Relaxed structures: amorphous As47Ga21S22Se10

A learned potential made each cell by melting and quenching, and DFT then relaxed it at 0 K.

A cell of the glass, with its volume free (As47Ga21S22Se10), relaxed in r2SCAN+rVV10:
100
Lattice="13.3983 0 0 0 13.3983 0 0 0 13.3983" pbc="T T T"
S 0.465 7.827 0.136
As 7.762 11.064 0.118
As 12.528 0.927 0.157
As 9.388 9.198 0.253
S 7.214 1.221 0.455
Ga 7.824 6.202 0.666
As 11.259 10.593 1.024
S 0.252 4.666 1.113
As 9.555 12.475 1.081
S 6.394 4.638 1.279
As 3.565 9.926 1.555
As 4.836 12.045 1.579
Ga 12.149 2.802 1.701
Ga 5.138 8.083 1.792
As 3.845 2.073 2.007
Ga 7.707 2.9 1.981
Se 9.978 3.767 2.103
Ga 0.183 6.718 2.178
As 8.898 7.812 2.278
As 3.816 6.112 2.467
As 2.986 13.278 2.717
S 11.646 7.263 3.164
S 6.919 8.673 3.219
As 2.077 3.328 3.303
As 11.615 12.892 3.419
As 9.155 13.385 3.361
S 1.986 7.28 3.468
As 10.947 10.462 3.525
As 0.075 1.929 3.598
Ga 2.489 9.6 3.731
S 6.546 2.124 3.857
As 0.834 11.351 4.242
S 8.75 5.697 4.761
As 4.588 5.938 4.751
Ga 6.782 6.952 4.897
As 9.039 11.452 4.909
Ga 5.39 3.698 4.954
As 12.36 3.69 4.996
As 3.775 0.007 5.081
Ga 10.911 6.83 5.331
Se 4.291 9.554 5.262
As 3.18 2.462 5.359
As 12.514 10.111 5.478
As 0.884 5.119 5.744
As 11.246 12.297 5.821
As 6.643 12.965 5.985
S 9.238 2.401 6.219
As 1.776 12.475 6.222
S 9.929 8.615 6.413
Ga 8.411 4.414 6.633
As 12.812 2.018 6.77
Se 12.542 6.222 6.989
Ga 2.948 10.438 7.024
S 6.485 7.63 7.135
As 6.874 10.859 7.144
As 1.595 3.173 7.206
S 6.213 3.969 7.165
Ga 8.632 7.705 8.02
As 6.401 0.834 8.062
Ga 5.338 5.875 8.131
S 1.325 9.197 8.08
Ga 9.945 2.092 8.315
S 3.155 6.212 8.337
As 10.332 13.044 8.309
S 9.367 5.543 8.462
S 12.006 2.995 8.658
Se 4.899 10.753 8.699
As 0.169 11.023 8.659
As 7.968 12.419 8.81
As 4.376 13.115 9.045
As 11.346 10.104 9.442
Se 3.41 2.637 9.749
Se 8.12 8.871 10.033
As 0.606 0.646 10.093
Se 8.244 2.497 10.131
Ga 2.584 4.915 10.106
S 6.006 5.592 10.337
Ga 8.203 4.906 10.358
As 11.555 0.193 10.501
Se 11.955 8.057 10.492
S 0.38 5.181 10.578
As 1.607 11.816 10.564
Se 3.351 8.748 11.035
As 5.535 0.053 11.254
Ga 9.781 7.932 11.429
As 8.677 12.072 11.402
As 11.086 11.438 11.58
As 4.808 2.429 11.688
Ga 4.721 6.988 11.796
As 11.038 2.088 12.028
As 0.803 2.07 12.136
Ga 8.862 1.037 12.343
Se 9.471 5.651 12.288
S 3.324 5.244 12.399
S 0.686 11.094 12.47
Ga 1.037 5.8 12.6
As 3.765 12.514 12.718
Ga 2.153 9.402 12.97
As 3.015 1.446 13.126
S 6.312 7.836 13.204

A cell of the glass, with its volume free (As47Ga21S22Se10), relaxed in r2SCAN+rVV10:
100
Lattice="13.5519 0 0 0 13.5519 0 0 0 13.5519" pbc="T T T"
Se 0.263 12.278 0.04
As 5.971 0.872 0.056
Se 3.973 4.501 0.153
Ga 6.155 5.689 0.225
Ga 3.935 8.845 0.615
Ga 12.322 6.573 0.937
S 12.067 8.97 0.877
Se 5.011 10.877 0.888
Ga 7.417 2.648 1.064
S 0.476 5.126 1.187
Ga 0.473 10.182 1.164
S 8.834 9.734 1.536
Se 10.161 5.876 1.562
Se 3.178 1.117 1.737
Se 9.579 2.088 1.889
Ga 3.976 3.291 2.25
S 6.716 6.757 2.211
Ga 9.428 13.303 2.222
Ga 6.902 10.586 2.343
S 3.335 7.406 2.377
Ga 8.921 7.679 2.428
S 7.38 12.741 2.879
S 6.156 3.174 2.994
As 11.582 12.78 3.234
S 1.143 10.433 3.26
Ga 0.652 4.926 3.372
Ga 1.604 8.325 3.774
Ga 7.097 5.134 3.892
As 2.702 0.258 3.992
S 2.896 4.379 3.951
As 11.04 10.493 4.008
Ga 4.655 7.926 4.15
Se 13.281 2.763 4.341
S 13.542 6.871 4.354
S 5.96 9.779 4.382
As 5.065 0.244 4.705
S 9.137 7.957 4.718
Ga 2.067 2.416 4.965
As 8.873 3.907 5.159
As 10.86 5.434 5.154
As 10.749 13.536 5.454
Se 5.691 6.295 5.576
S 2.982 8.618 5.685
As 9.43 11.415 5.695
Ga 7.202 8.285 5.768
As 12.758 10.348 5.865
As 5.431 2.298 6.103
As 13.024 12.794 6.119
Ga 12.273 3.84 6.301
As 2.219 6.691 6.75
As 5.089 12.286 6.743
As 2.692 12.902 6.966
As 3.256 2.932 7.121
As 10.743 6.826 7.168
Se 7.715 4.232 7.277
As 10.779 10.143 7.319
As 6.3 0.666 7.725
As 0.446 4.564 7.895
S 7.381 9.043 7.94
S 10.995 2.804 8.109
As 0.762 8.199 8.082
Ga 9.736 4.907 8.239
As 1.467 11.397 8.536
As 13.112 13.08 8.541
As 2.705 1.139 8.601
As 3.814 6.555 8.635
As 12.674 6.47 8.661
As 9.23 13.139 8.956
As 6.769 7.368 9.339
As 11.229 11.628 9.302
Ga 3.43 4.267 9.423
As 3.788 9.587 9.509
As 12.73 3.379 9.615
As 4.899 0.868 9.712
As 2.197 7.757 10.086
As 5.491 3.18 10.381
As 7.462 12.075 10.384
S 9.48 5.327 10.517
As 2.987 11.714 10.494
As 9.634 1.458 10.582
S 13.224 9.878 10.647
As 9.876 9.268 10.76
As 0.575 1.874 11.025
As 5.743 8.981 10.988
Se 1.569 4.057 11.178
As 8.504 7.273 11.229
Ga 11.63 4.91 11.297
As 11.372 13.548 11.735
As 7.885 0.354 12.03
Ga 1.278 10.859 11.953
S 12.751 6.654 12.15
Ga 11.869 8.795 12.112
As 8.39 10.617 12.206
As 4.352 2.363 12.403
S 4.93 7.382 12.481
S 10.998 3.374 12.826
S 7.674 4.293 13.047
As 12.556 1.815 13.073
As 9.611 12.589 13.247
S 1.84 8.959 13.259

A cell of the glass, with its volume free (As47Ga21S22Se10), relaxed in r2SCAN+rVV10:
100
Lattice="13.5804 0 0 0 13.5804 0 0 0 13.5804" pbc="T T T"
As 0.841 0.466 0.302
S 11.848 8.983 0.36
As 5.269 9.076 0.448
S 8.262 3.097 0.604
As 0.109 3.642 0.683
As 11.388 12.803 0.836
S 5.318 1.345 0.913
S 8.525 9.874 0.857
S 11.695 2.775 1.294
Ga 10.641 10.61 1.494
Ga 5.613 12.711 1.549
As 3.077 9.244 1.569
Ga 12.073 7.042 1.721
Ga 1.869 7.117 1.684
As 2.48 12.906 1.797
S 8.031 13.025 1.948
Ga 7.335 1.643 2.173
S 3.109 5.32 2.18
Se 6.629 6.599 2.354
As 1.096 10.933 2.551
Ga 8.151 8.522 2.731
As 10.094 7.054 3.149
S 0.183 7.571 3.111
As 8.502 5.185 3.241
As 1.749 0.918 3.572
Ga 4.317 6.567 3.611
As 4.049 9.064 3.807
S 5.217 12.592 3.838
Se 10.783 10.956 3.906
As 11.415 13.399 3.898
Ga 8.416 11.947 4.04
Se 6.756 2.77 4.103
As 0.15 12.766 4.187
As 10.372 2.985 4.367
As 12.17 4.76 4.456
Se 7.374 9.869 4.488
As 1.812 9.743 4.68
As 12.754 2.425 4.927
Ga 3.365 13.379 5.055
Ga 6.239 0.709 5.275
Se 4.573 4.977 5.562
As 8.168 5.743 5.638
As 10.09 7.391 5.678
As 8.527 0.064 5.783
As 2.33 4.024 5.866
Se 2.533 11.441 6.23
As 12.257 12.886 6.226
S 4.427 1.106 6.545
As 9.466 3.787 6.539
As 0.924 6.051 6.514
As 11.374 5.439 6.68
S 2.403 7.657 7.039
As 12.45 1.59 7.24
S 5.927 8.192 7.172
Ga 4.358 6.549 7.375
As 8.511 11.845 7.442
As 1.306 1.153 7.77
S 9.098 8.609 7.946
Se 6.25 12.038 8.181
As 2.443 3.317 8.29
S 6.956 2.058 8.609
As 0.52 4.902 8.738
Ga 5.327 9.901 8.67
S 12.313 10.192 8.708
Ga 7.377 7.524 8.87
S 9.796 13.211 8.863
As 2.9 10.232 8.995
S 8.12 5.414 9.145
S 4.603 5.383 9.263
Ga 10.754 8.73 9.461
Ga 6.338 3.936 9.686
Ga 8.63 1.432 9.917
As 2.027 6.416 9.971
Ga 11.24 11.648 10.009
As 3.45 12.446 10.042
As 1.253 0.096 10.11
S 11.561 6.761 10.188
Se 6.471 8.914 10.718
Se 10.297 3.185 10.849
Ga 9.709 5.629 10.842
As 12.356 13.538 11.034
S 9.722 10.136 11.077
As 0.594 8.2 11.162
As 2.874 9.299 11.301
S 7.866 0.221 11.788
As 0.571 3.236 11.805
S 5.657 3.667 11.794
As 2.218 1.391 11.985
As 2.385 4.948 11.969
As 4.719 7.771 11.978
As 3.129 11.523 12.391
As 10.161 0.124 12.524
Ga 6.741 2.029 12.784
Se 8.748 6.56 12.798
Ga 9.816 8.66 12.869
As 13.236 12.119 12.885
As 0.919 6.654 13.014
As 5.511 11.307 13.046
Ga 10.224 2.454 13.197
As 12.39 5.528 13.381

A cell of the glass, with its volume free (As47Ga21S22Se10), relaxed in r2SCAN+rVV10:
100
Lattice="13.5286 0 0 0 13.5286 0 0 0 13.5286" pbc="T T T"
Ga 10.644 12.576 0.138
As 5.842 8.065 0.317
Ga 1.025 0.542 0.387
As 5.69 4.459 0.401
S 0.076 6.16 0.351
As 3.452 7.693 0.458
Se 5.168 12.25 1.031
Ga 1.084 4.321 1.08
S 12.835 12.582 1.074
As 3.491 5.315 1.178
As 8.937 5.913 1.403
S 8.868 13.339 1.489
Ga 8.952 2.113 1.636
S 11.087 2.808 1.725
Ga 9.306 9.665 1.777
As 1.695 10.303 1.826
Se 10.696 7.516 1.869
S 2.572 0.932 2.034
Ga 6.977 7.224 2.314
Ga 3.181 12.182 2.493
As 3.592 8.874 2.597
Se 7.067 2.518 3.018
S 7.664 9.201 3.208
S 0.673 3.921 3.277
Ga 12.636 11.983 3.272
S 10.571 10.965 3.385
As 3.757 5.315 3.649
Ga 1.302 1.832 3.73
Ga 9.098 12.711 3.722
S 0.485 10.208 3.786
As 2.199 7.309 3.88
As 9.856 4.536 4.156
Se 5.907 6.184 4.201
S 13.147 0.377 4.41
As 10.74 6.876 4.375
Se 7.055 12.058 4.694
S 3.577 12.226 4.693
S 9.928 0.948 5
Ga 7.921 2.157 5.216
As 11.837 3.74 5.51
Ga 2.187 10.614 5.459
As 3.397 8.436 5.73
As 12.648 6.074 5.807
Se 2.459 1.674 6.01
As 9.004 7.387 5.996
As 8.335 4.366 6.141
Se 11.508 11.287 6.278
Ga 0.548 0.226 6.536
S 6.212 1.094 6.52
As 3.518 4.948 6.743
As 8.763 9.689 6.751
Ga 10.802 13.461 6.93
Ga 7.247 12.514 7.029
As 1.546 3.597 7.282
As 2.263 7.043 7.443
As 6.441 8.886 7.383
S 1.47 11.836 7.364
As 10.347 4.036 7.516
As 10.862 6.518 7.541
Se 12.522 1.148 8.06
Ga 12.977 10.918 8.051
Se 13.416 8.598 8.151
As 5.338 4.606 8.28
As 5.603 11.112 8.267
S 9.056 13.087 8.389
As 5.599 2.109 8.47
As 9.568 9.005 8.976
As 3.856 7.653 9.236
As 7.33 8.214 9.641
As 7.792 2.299 9.707
As 1.808 3.157 9.737
S 7.988 4.52 9.818
Ga 9.768 11.296 9.834
As 0.813 5.473 9.851
As 2.709 9.779 9.943
As 2.463 0.303 10.086
S 12.158 11.32 10.193
As 4.798 0.046 10.414
As 3.971 4.245 10.359
Ga 12.864 9.036 10.454
As 6.534 10.4 10.458
As 2.774 6.322 11.062
S 11.395 3.99 11.404
S 11.465 7.606 11.421
S 1.334 8.99 11.57
Ga 9.24 4.653 11.727
As 4.451 9.901 11.737
As 8.227 11.803 11.741
Ga 12.796 5.824 11.808
Se 10.952 0.575 11.889
As 6.723 1.647 11.897
As 1.735 12.575 12.063
As 6.207 6.261 12.283
As 4.608 2.865 12.385
As 4.127 12.232 12.441
As 8.596 6.79 12.617
As 9.815 10.321 12.973
Ga 11.668 2.45 13.128
S 0.536 2.611 13.097
S 8.191 3.01 13.077

A cell of the glass, with its volume free (As47Ga21S22Se10), relaxed in r2SCAN+rVV10:
100
Lattice="13.5577 0 0 0 13.5577 0 0 0 13.5577" pbc="T T T"
As 6.235 8.352 0.056
S 6.745 12.779 0.066
Se 1.059 11.942 0.157
As 10.706 8.577 0.307
As 11.629 1.283 0.353
As 0.176 2.552 0.525
As 0.487 6.171 0.649
As 10.338 4.464 0.757
Ga 5.677 1.138 0.927
Se 4.205 7.767 1.024
Ga 12.727 12.939 1.379
As 11.478 10.63 1.501
Se 3.41 1.244 1.567
S 9.494 11.575 1.748
As 12.209 7.334 1.888
S 7.56 8.279 2.098
As 10.665 2.499 2.267
S 6.064 5.006 2.529
As 1.947 11.73 2.501
Se 7.178 1.638 2.746
As 1.287 9.334 2.684
As 10.774 5.648 2.888
Ga 5.634 7.155 3.002
Ga 8.2 10.293 3.093
As 12.494 3.928 3.252
As 12.49 9.288 3.449
S 6.342 11.579 3.522
Se 0.093 12.848 3.589
Ga 6.633 3.627 4.222
As 3 5.111 4.354
Ga 7.432 13.439 4.403
As 1.933 2.852 4.63
S 4.513 8.382 4.619
S 1.158 6.358 4.676
Se 9.925 13.538 4.684
Ga 2.302 9.265 4.918
S 9.4 9.718 4.933
S 8.873 3.515 4.954
S 7.421 6.835 5.3
Ga 5.287 10.463 5.311
Se 3.13 11.584 5.407
As 3.831 1.61 5.559
As 11.969 3.577 5.667
As 11.37 6.011 5.839
Ga 10.3 11.587 6.093
Ga 8.925 1.605 6.335
Ga 9.011 5.484 6.271
As 5.458 3.283 6.365
As 4.381 5.465 6.376
As 12.628 10.864 6.4
S 6.926 0.532 6.478
Ga 7.884 8.71 6.467
As 0.721 3.682 6.561
Ga 0.927 6.356 7.01
S 1.978 8.5 7.062
S 6.335 10.137 7.204
As 13.492 13.069 7.152
Ga 2.288 12.448 7.651
As 3.304 1.146 7.923
As 12.279 6.873 7.899
S 9.457 8.153 7.987
Se 10.535 1.823 8.11
S 9.193 11.898 8.123
S 8.186 4.872 8.26
As 2.832 5.431 8.339
As 1.039 2.071 8.389
As 12.427 10.374 8.817
Ga 1.215 9.583 8.941
Ga 9.948 9.986 9.18
Ga 9.936 3.927 9.273
S 2.717 11.111 9.455
As 12.923 12.678 9.538
Ga 10.546 13.294 9.47
As 5.591 4.127 9.643
As 11.994 5.229 9.676
S 6.742 0.779 9.906
As 3.769 7.169 9.893
As 1.788 3.872 9.978
As 6.905 10.659 10.386
Se 1.341 7.432 10.464
As 8.448 7.299 10.562
As 3.821 2.682 10.674
Ga 7.113 2.707 10.941
Ga 7.605 12.847 11.311
As 10.695 6.412 11.445
As 8.893 9.63 11.395
Se 9.315 3.356 11.506
As 5.094 5.669 11.493
S 9.842 12.969 11.59
As 11.93 8.606 11.755
S 3.968 13.083 11.77
As 5.237 9.874 11.903
S 0.928 1.758 12.074
As 7.278 6.337 12.59
As 0.627 8.208 12.719
As 4.054 3.872 12.911
Ga 2.397 0.394 13.122
As 12.586 4.526 13.083
S 6.16 3.011 13.178
As 4.695 11.758 13.402

A cell of the glass, with its volume free (As47Ga21S22Se10), relaxed in r2SCAN+rVV10:
100
Lattice="13.5765 0 0 0 13.5765 0 0 0 13.5765" pbc="T T T"
As 8.646 7.547 0.268
As 5.075 6.095 0.386
As 1.216 2.495 0.679
S 2.934 9.677 0.819
S 7.199 11.477 0.79
S 2.773 4.122 0.899
As 11.843 7.609 1.145
Ga 5.359 12.898 1.094
As 1.977 7.633 1.234
Ga 0.853 10.39 1.24
S 5.929 1.509 1.383
As 13.18 5.55 1.589
As 11.509 1.358 1.845
As 9.01 1.241 1.96
S 10.882 11.228 1.952
Ga 8.817 12.36 2.184
As 8.943 4.692 2.356
Se 0.973 12.483 2.482
As 0.016 8.534 2.573
Ga 6.097 6.257 2.687
As 8.442 7.056 2.723
Ga 12.15 12.891 3.013
Ga 3.492 3.922 3.077
As 11.372 4.856 3.128
Se 4.719 11.657 3.116
Ga 2.948 7.615 3.415
S 5.148 8.301 3.365
Se 3.003 1.666 3.607
As 12.459 2.737 3.588
S 5.631 4.32 3.718
S 8.334 11.412 4.231
Ga 2.543 11.576 4.198
S 2.349 5.565 4.435
As 8.475 1.346 4.595
Ga 6.247 12.268 4.883
S 2.406 9.329 5.026
S 11.883 12.917 5.338
As 11.629 5.836 5.484
As 9.239 3.47 5.646
Ga 4.677 8.779 5.603
Ga 9.535 12.967 5.591
As 6.369 0.961 5.718
As 9.298 6.695 5.686
Ga 2.393 1.702 5.838
Ga 12.106 1.666 5.757
As 12.478 8.197 5.884
As 10.134 9.05 5.913
S 2.206 12.842 6.104
Ga 3.702 5.385 6.297
S 5.383 6.852 6.591
Se 5.6 10.759 6.723
Se 0.452 2.675 6.755
S 7.501 3.926 6.913
Se 4.075 3.036 7.218
S 10.513 2.427 7.282
Ga 3.527 11.841 7.727
S 9.027 12.457 7.706
As 7.13 0.089 7.97
Se 1.979 5.973 8.007
As 9.276 6.438 8.227
Ga 8.229 2.221 8.293
As 12.911 7.768 8.3
As 9.347 8.915 8.251
As 11.634 5.704 8.438
Se 2.274 10.007 8.577
Ga 2.662 3.867 8.99
As 5.251 8.388 9.279
As 11.475 9.411 9.342
As 13.528 0.818 9.444
Se 3.728 13.553 9.374
Ga 3.392 6.893 9.776
S 8.749 3.331 10.186
As 11.273 0.213 10.361
As 0.855 2.973 10.393
As 6.242 4.915 10.569
As 3.61 9.79 10.551
Se 6.715 11.462 10.585
S 3.938 4.84 10.818
As 11.399 5.547 10.844
As 6.886 7.314 10.81
Ga 4.568 12.197 11.169
As 10.85 7.976 11.275
As 10.308 2.269 11.41
S 2.445 8.126 11.453
As 0.922 13.322 11.483
As 0.21 5.1 11.567
S 9.847 10.816 11.992
As 2.219 1.781 12.074
Ga 8.112 12.19 12.324
As 12.326 0.286 12.625
As 12.949 8.091 12.564
S 13.318 10.356 12.747
As 6.434 1.893 12.809
As 8.783 0.957 12.906
As 6.686 4.439 13.01
As 6.278 7.977 13.108
S 3.717 12.697 13.176
Ga 11.451 11.664 13.265
As 12.792 3.798 13.414
As 9.049 5.128 13.445
